Relaxed structures from a DFT study of anatase TiO2 with 1 Ge for Ti in 16 formula units; stress-free

They can include metastable forms, forms that only their symmetry keeps from distorting, and reference structures, such as a clean host or a free molecule. Many lattices were held, and may come from another functional. Learned potentials proposed many of the starting structures, and made any amorphous part.

A crystal, started in the anatase structure (GeTi15O32), relaxed in PBEsol with the lattice free:
{"group": "P-4m2", "cell": {"a": 7.524, "c": 9.567}, "sites": [["Ge", "1d", 0, 0, 0.5], ["O", "2e", 0, 0, 0.3018], ["O", "2f", 0.5, 0.5, 0.2916], ["O", "2g", 0, 0.5, 0.2973], ["O", "2g", 0, 0.5, 0.7092], ["O", "4j", 0, 0.2472, 0.0444], ["O", "4j", 0, 0.2483, 0.4609], ["O", "4k", 0.2482, 0.5, 0.9581], ["O", "4k", 0.251, 0.5, 0.5442], ["O", "8l", 0.2497, 0.251, 0.2073], ["Ti", "1c", 0.5, 0.5, 0.5], ["Ti", "2g", 0, 0.5, 0.5042], ["Ti", "4h", 0.2495, 0.2495, 0], ["Ti", "4j", 0, 0.2513, 0.2521], ["Ti", "4k", 0.251, 0.5, 0.7506]]}

A crystal, started in the anatase structure (GeTi15O32), relaxed in r2SCAN+rVV10 with the lattice free:
{"group": "P-4m2", "cell": {"a": 7.532, "c": 9.533}, "sites": [["Ge", "1d", 0, 0, 0.5], ["O", "2e", 0, 0, 0.3015], ["O", "2f", 0.5, 0.5, 0.2911], ["O", "2g", 0, 0.5, 0.297], ["O", "2g", 0, 0.5, 0.7099], ["O", "4j", 0, 0.2474, 0.0439], ["O", "4j", 0, 0.2475, 0.4621], ["O", "4k", 0.2484, 0.5, 0.9586], ["O", "4k", 0.2509, 0.5, 0.5435], ["O", "8l", 0.2496, 0.2507, 0.2081], ["Ti", "1c", 0.5, 0.5, 0.5], ["Ti", "2g", 0, 0.5, 0.504], ["Ti", "4h", 0.2494, 0.2494, 0], ["Ti", "4j", 0, 0.2509, 0.2526], ["Ti", "4k", 0.2509, 0.5, 0.7506]]}

A crystal, started in the anatase structure (GeTi15O32), relaxed in LDA with the lattice free:
{"group": "P-4m2", "cell": {"a": 7.467, "c": 9.479}, "sites": [["Ge", "1d", 0, 0, 0.5], ["O", "2e", 0, 0, 0.3013], ["O", "2f", 0.5, 0.5, 0.2913], ["O", "2g", 0, 0.5, 0.297], ["O", "2g", 0, 0.5, 0.7096], ["O", "4j", 0, 0.2469, 0.044], ["O", "4j", 0, 0.248, 0.4615], ["O", "4k", 0.2479, 0.5, 0.9585], ["O", "4k", 0.2509, 0.5, 0.5438], ["O", "8l", 0.2497, 0.2513, 0.2077], ["Ti", "1c", 0.5, 0.5, 0.5], ["Ti", "2g", 0, 0.5, 0.5039], ["Ti", "4h", 0.2496, 0.2496, 0], ["Ti", "4j", 0, 0.2512, 0.2519], ["Ti", "4k", 0.251, 0.5, 0.7505]]}
